Relaxed structures: amorphous Co56B27P17

A learned potential made each cell by melting and quenching, and DFT then relaxed it at 0 K.

A cell of the glass, with its volume free (27 B, 56 Co and 17 P atoms), relaxed in r2SCAN:
100
Lattice="9.8627 0 0 0 9.8627 0 0 0 9.8627" pbc="T T T"
Co 2.361 5.943 0.134
Co 5.958 8.713 0.06
Co 0.534 3.827 0.295
B 8.519 4.609 0.339
Co 8.307 6.725 0.448
Co 1.781 1.495 0.469
B 4.355 5.391 0.622
Co 2.271 8.702 0.694
Co 7.685 2.567 0.842
P 8.227 8.888 0.86
Co 4.095 3.256 0.974
P 5.597 1.737 1.309
Co 9.435 0.74 1.526
B 7.304 4.452 1.61
Co 4.26 7.259 1.557
P 2.033 3.104 1.945
B 1.469 0.213 1.958
B 8.933 3.758 1.994
Co 4.441 0.003 2.109
Co 6.978 0.271 2.078
Co 5.596 5.234 2.082
Co 0.241 8.234 2.111
B 5.835 8.473 2.053
P 2.166 6.975 2.281
Co 3.057 4.965 2.495
B 5.802 6.952 2.792
Co 7.636 7.807 2.845
B 0.426 2.685 2.946
Co 6.231 3.075 2.885
Co 0.627 4.721 2.88
Co 8.463 2.125 3.141
P 9.363 6.529 3.244
Co 2.524 8.982 3.19
Co 3.841 2.234 3.33
B 8.711 9.78 3.32
Co 7.995 4.813 3.544
Co 0.645 0.742 3.823
P 4.638 4.361 3.812
Co 5.395 8.453 4.029
B 4.054 0.095 4.11
B 7.213 9.251 4.155
Co 5.896 0.966 4.26
Co 3.215 6.727 4.327
Co 5.843 6.005 4.495
P 2.029 4.922 4.651
Co 9.366 8.211 4.729
P 7.264 2.592 4.803
Co 0.073 3.276 4.921
P 1.645 8.16 5.007
Co 8.308 0.613 5.245
B 4.187 1.427 5.281
Co 9.748 5.745 5.342
Co 5.201 3.092 5.436
Co 2.566 0.265 5.469
Co 2.606 2.816 5.511
P 7.703 6.267 5.547
P 4.822 7.347 5.895
P 0.826 1.489 5.953
Co 7.055 8.317 5.956
Co 7.556 4.184 6.129
Co 4.84 9.506 6.236
Co 3.92 5.169 6.267
B 8.76 2.517 6.453
B 9.018 9.056 6.512
B 9.601 7.405 6.624
Co 1.565 4.583 6.748
B 9.47 4.158 6.761
Co 2.895 7.733 6.76
Co 6.868 1.845 6.928
Co 6.141 6.038 7.049
Co 3.858 1.53 7.333
B 3.14 3.451 7.314
B 7.577 9.785 7.286
P 5.825 3.92 7.448
B 3.062 9.576 7.353
Co 9.295 0.927 7.487
Co 8.569 5.807 7.831
B 2.879 5.948 7.92
Co 0.971 6.629 7.947
Co 1.438 2.441 7.995
P 5.667 0.337 8.162
Co 1.29 9.145 8.203
B 0.344 4.57 8.281
Co 8.664 8.264 8.269
Co 8.504 3.292 8.417
B 2.493 0.816 8.62
B 2.109 4.286 8.712
Co 4.111 4.463 8.72
P 6.8 7.048 8.764
B 2.68 7.655 8.756
Co 5.642 2.43 9.039
B 3.297 2.557 9.016
Co 4.57 6.802 8.966
Co 7.639 0.595 9.289
P 9.68 1.699 9.452
Co 6.514 4.897 9.563
B 0.024 5.694 9.615
Co 4.121 0.688 9.747
P 0.483 7.657 9.799
B 4.013 8.489 9.82

A cell of the glass, with its volume free (27 B, 56 Co and 17 P atoms), relaxed in r2SCAN:
100
Lattice="9.8435 0 0 0 9.8435 0 0 0 9.8435" pbc="T T T"
P 1.707 9.09 0.119
Co 0.433 5.728 0.235
Co 8.135 0.842 0.263
B 3.515 5.519 0.32
Co 9.572 3.08 0.434
Co 5.459 0.443 0.582
Co 6.904 3.921 0.624
Co 4.898 7.043 0.578
Co 7.062 8.357 0.794
Co 2.081 4.113 1.035
B 6.642 1.97 1.063
Co 9.669 8.457 1.151
B 1.421 2.237 1.298
B 4.395 4.499 1.3
Co 2.708 0.764 1.373
P 6.767 6.17 1.516
B 1.775 6.478 1.6
Co 4.695 2.557 1.662
P 5.082 8.756 1.907
B 9.824 6.508 1.986
Co 3.045 8.132 2.022
B 1.406 9.205 2.236
Co 8.281 2.313 2.32
B 0.345 3.26 2.32
Co 8.543 4.835 2.36
P 8.213 9.668 2.416
Co 0.387 0.998 2.524
Co 3.434 5.828 2.536
B 6.464 2.835 2.611
B 3.621 3.875 2.699
Co 6.269 0.837 2.823
Co 5.757 4.65 2.848
Co 8.118 7.398 2.769
Co 1.101 5.055 3.015
Co 2.169 2.666 3.224
Co 1.044 7.579 3.374
P 4.197 1.387 3.528
B 9.364 6.19 3.658
Co 2.415 0.147 3.828
B 7.532 3.656 3.771
B 3.132 7.602 4.016
Co 4.73 8.892 4.015
B 0.43 9.384 3.971
Co 9.686 3.238 4.301
P 6.616 7.801 4.269
B 2.412 5.945 4.45
B 0.843 1.38 4.499
Co 4.848 6.492 4.478
Co 8.696 0.705 4.618
Co 3.663 4.348 4.564
Co 7.572 5.723 4.552
Co 5.966 2.503 4.732
B 1.662 4.241 4.765
Co 8.853 8.007 5.038
P 5.775 4.576 5.114
Co 0.352 5.751 5.348
B 3.154 8.963 5.429
Co 6.602 9.55 5.542
P 7.946 2.618 5.617
Co 4.149 0.854 5.652
Co 2.23 2.519 5.728
Co 2.063 7.405 5.776
Co 1.094 9.789 5.927
B 0.638 3.929 6.217
B 4.248 5.766 6.215
B 8.918 9.434 6.418
P 8.422 6.394 6.479
Co 4.515 7.824 6.525
Co 9.797 2.092 6.553
Co 2.424 4.982 6.606
B 0.357 8.119 6.624
P 5.859 1.53 6.735
Co 4.595 3.542 6.805
Co 8.577 4.34 6.845
Co 6.326 5.75 6.805
P 2.608 0.976 7.285
Co 7.85 0.816 7.45
B 2.779 6.789 7.536
Co 7.55 8.081 7.469
Co 0.724 6.569 7.805
Co 2.305 8.739 7.811
B 2.686 3.49 7.87
Co 4.599 0.046 8.074
Co 0.741 3.983 8.213
Co 4.378 5.909 8.246
B 5.703 7.505 8.238
P 6.031 4.296 8.434
Co 9.781 9.177 8.362
P 9.617 1.623 8.639
B 4.031 7.952 8.559
Co 5.951 2.165 8.767
B 2.343 5.172 8.771
P 6.651 9.557 8.831
Co 1.903 2.111 9.149
P 8.595 4.617 9.074
Co 6.963 6.205 9.192
Co 4.056 3.714 9.293
P 8.877 7.339 9.278
P 3.925 1.549 9.529
Co 2.542 7.079 9.589

A cell of the glass, with its volume free (27 B, 56 Co and 17 P atoms), relaxed in r2SCAN:
100
Lattice="9.8356 0 0 0 9.8356 0 0 0 9.8356" pbc="T T T"
Co 2.749 9.272 0.031
B 9.564 3.376 0.1
Co 5.433 4.792 0.064
Co 9.12 5.398 0.22
Co 7.422 3.51 0.416
Co 7.466 0.653 0.525
Co 6.577 6.91 0.482
B 0.661 8.586 0.508
P 4.359 7.154 0.584
Co 5.19 2.217 0.885
Co 5.145 9.139 1.147
B 1.172 0.406 1.237
Co 2.839 5.732 1.256
Co 9.504 1.891 1.417
B 7.209 8.701 1.375
Co 1.313 3.733 1.457
P 4.093 4.05 1.629
Co 0.531 6.956 1.713
B 1.63 8.656 1.874
B 8.482 6.193 1.976
P 7.385 2.119 2.125
Co 9.17 9.148 2.11
B 1.593 1.834 2.175
Co 5.119 5.953 2.325
Co 8.7 4.194 2.396
Co 3.423 7.743 2.641
Co 2.731 0.211 2.653
P 4.779 0.997 2.719
B 7.045 5.443 2.74
Co 6.083 3.705 2.816
Co 3.341 2.594 2.902
Co 7.063 7.466 2.857
Co 6.831 0.12 2.965
B 0.446 2.853 3.162
P 2.019 6.123 3.224
B 8.996 7.455 3.202
B 5.078 7.433 3.779
Co 1.034 8.208 3.832
Co 0.72 0.943 3.865
Co 8.341 2.265 4.07
Co 9.833 5.948 4.082
P 8.636 0.008 4.17
Co 1.678 4.185 4.232
B 5.989 5.889 4.234
Co 4.714 9.405 4.317
B 9.445 3.989 4.368
Co 3.819 5.889 4.478
B 6.527 8.551 4.48
Co 7.571 4.714 4.616
P 3.72 3.719 4.716
Co 5.045 2.049 4.765
P 2.513 9.727 4.81
B 0.512 2.551 4.967
Co 8.083 7.306 5.19
Co 2.484 2.027 5.403
B 0.321 7.215 5.626
Co 7.002 0.59 5.665
P 6.838 2.847 5.673
Co 5.532 7.318 5.71
Co 5.391 4.455 5.875
B 6.857 5.91 6.032
P 0.566 5.025 6.053
Co 9.447 9.408 6.073
Co 1.79 8.397 6.237
P 4.685 0.543 6.337
Co 8.868 3.416 6.321
P 3.234 6.818 6.341
Co 2.791 4.61 6.602
B 8.555 1.274 6.774
Co 0.666 1.924 6.827
Co 4.22 2.476 7.291
Co 8.398 5.676 7.322
Co 4.099 8.543 7.298
P 8.984 7.692 7.386
Co 2.57 0.575 7.475
B 6.868 1.523 7.503
Co 1.125 6.496 7.553
B 2.264 2.687 7.657
P 6.141 8.232 7.678
Co 6.698 3.589 7.821
P 4.573 4.536 7.937
Co 6.033 6.12 7.876
B 9.767 0.646 7.967
Co 7.821 9.527 7.988
B 2.424 8.12 8.138
Co 0.739 4.032 8.188
Co 0.671 8.845 8.419
B 8.568 4.073 8.542
Co 5.451 0.492 8.639
Co 8.586 2.052 8.626
Co 3.43 6.36 8.597
B 6.53 2.078 9.136
B 7.335 5.324 9.103
P 3.577 1.501 9.291
Co 1.298 1.656 9.339
Co 3.075 3.713 9.326
P 1.448 5.611 9.546
B 6.657 8.817 9.546
B 9.419 0.296 9.775
Co 8.644 8.01 9.8

A cell of the glass, with its volume free (27 B, 56 Co and 17 P atoms), relaxed in r2SCAN:
100
Lattice="9.8295 0 0 0 9.8295 0 0 0 9.8295" pbc="T T T"
Co 5.384 3.407 0.056
Co 1.832 3.493 0.093
Co 9.825 7.475 0.172
Co 8.208 2.647 0.409
B 1.666 8.935 0.413
Co 9.732 0.19 0.525
B 4.838 7.793 0.723
Co 5.969 5.945 0.821
B 0.042 3.804 0.865
P 3.622 4.333 0.929
B 2.061 7.281 0.876
Co 5.473 9.756 0.96
P 7.589 0.696 1.145
Co 8.483 5.388 1.069
B 7.576 7.305 1.285
Co 3.819 1.93 1.467
P 6.853 3.992 1.578
Co 3.225 8.758 1.744
Co 0.692 2.11 1.804
Co 1.233 5.511 1.82
Co 3.822 6.356 1.815
Co 6.2 1.895 2.25
Co 8.309 8.857 2.419
Co 4.932 4.099 2.594
B 2.186 7.228 2.638
Co 5.965 7.764 2.64
Co 2.458 3.387 2.676
B 0.328 3.819 2.742
P 0.363 0.169 2.781
P 4.591 0.363 2.927
B 7.879 6.871 2.861
Co 8.292 3.186 2.983
Co 2.424 0.827 3.301
B 0.822 6.591 3.423
B 4.064 2.468 3.524
Co 9.104 5.448 3.48
P 5.172 5.931 3.656
B 9.179 7.492 3.939
Co 3.667 7.527 3.971
Co 1.287 8.433 3.973
Co 6.328 0.043 4.181
Co 0.366 1.974 4.233
B 7.469 8.242 4.207
P 7.967 1.584 4.409
Co 1.376 4.367 4.404
Co 6.058 2.696 4.46
B 2.394 2.46 4.582
P 7.671 4.31 4.701
Co 7.042 6.361 4.719
B 2.929 9.276 4.709
Co 8.986 9.506 4.826
Co 3.989 1.136 5.082
Co 3.852 3.85 5.057
P 2.82 5.863 5.129
Co 0.527 6.498 5.369
B 8.542 7.477 5.681
P 4.608 8.823 5.739
Co 1.489 0.231 5.859
Co 4.934 6.523 5.91
B 9.641 1.345 6.115
Co 8.757 3.113 6.159
Co 2.562 7.752 6.153
Co 6.681 8.422 6.232
B 0.531 8.196 6.329
Co 7.141 1.233 6.442
P 5.131 2.524 6.418
Co 1.567 2.641 6.427
P 0.577 4.534 6.441
Co 6.428 4.253 6.467
Co 8.513 5.586 6.651
B 6.742 6.44 6.872
B 9.528 9.604 6.939
Co 4.844 0.565 7.329
Co 3.296 5.464 7.282
P 2.639 0.87 7.578
Co 8.622 7.765 7.634
Co 0.89 6.225 7.839
B 7.434 9.507 7.769
Co 3.587 2.896 7.994
P 7.589 2.961 8.031
B 1.91 4.161 8.018
Co 9.164 1.38 8.098
P 5.046 4.725 8.165
P 2.977 7.351 8.244
Co 1.342 8.949 8.166
Co 9.633 3.952 8.515
Co 5.594 7.141 8.488
Co 7.106 5.02 8.653
B 8.948 5.944 8.723
B 5.755 9.145 8.718
B 9.119 9.317 8.66
Co 6.697 1.143 8.945
Co 3.803 9.031 9.19
P 4.548 1.413 9.363
B 7.574 6.754 9.5
Co 2.505 5.759 9.565
B 0.361 2.136 9.681
Co 7.478 8.726 9.677
Co 2.16 0.99 9.763
B 0.528 5.349 9.766
